Relaxed point defects in Mo3PdPtN (P213)

Each is one defect in a periodic cell, named by the atoms that it adds and removes. Nearby atoms may have rearranged, and its site needn't be the most stable one. Unless it was free, the lattice is the bulk crystal's, which may come from another functional.

One N vacancy (Mo24N7Pd8Pt8), relaxed in r2SCAN:
47
Lattice="-6.8371 -6.8371 0 0 6.8371 6.8371 -6.8371 0 -6.8371" pbc="T T T"
Pd -12.371 -5.534 -5.534
Mo -9.93 -4.276 -5.49
Pd -8.158 -2.102 -4.734
Mo -12.327 -3.093 -4.276
Pt -6.445 -0.406 -3.806
Mo -7.681 2.054 -3.736
Mo -11.113 -5.49 -3.093
Pt -9.866 -3.029 -3.029
N -5.99 2.564 -2.569
Mo -8.902 -0.347 -2.536
Mo -7.184 -2.536 -2.065
Pd -11.572 -1.321 -2.102
Pd -4.741 -1.314 -2.098
Mo -7.161 4.259 -2.074
Pd -8.939 -4.734 -1.321
Mo -6.509 0.799 -1.338
Pd -8.935 2.096 -1.314
Mo -4.783 -3.736 -0.844
Mo -4.772 3.087 -0.844
Pt -10.644 0.392 -0.406
Pt -3.816 0.402 -0.4
Mo -9.373 -2.065 -0.347
Mo -2.578 -2.074 -0.324
Mo -6.038 -1.338 0.328
Mo -5.994 5.484 0.327
Pt -7.243 -3.806 0.392
Pt -7.237 3.021 0.402
N -4.274 -2.569 0.847
Mo -8.175 0.328 0.799
Mo -1.354 0.327 0.844
N -4.278 4.286 0.856
Pd -5.514 1.323 1.323
Mo -3.093 2.588 1.349
Pd -8.151 -2.098 2.096
Mo -10.573 -0.844 2.054
Mo -3.75 -0.844 2.065
N -9.406 0.847 2.564
N -2.551 0.856 2.559
Mo -5.488 3.744 2.588
Pt -6.435 -0.4 3.021
Mo -7.681 2.065 3.087
Mo -4.249 1.349 3.744
Pt -3.011 3.826 3.826
Mo -8.911 -0.324 4.259
N -5.981 2.559 4.286
Mo -6.51 0.844 5.484
N -0.859 5.978 5.978
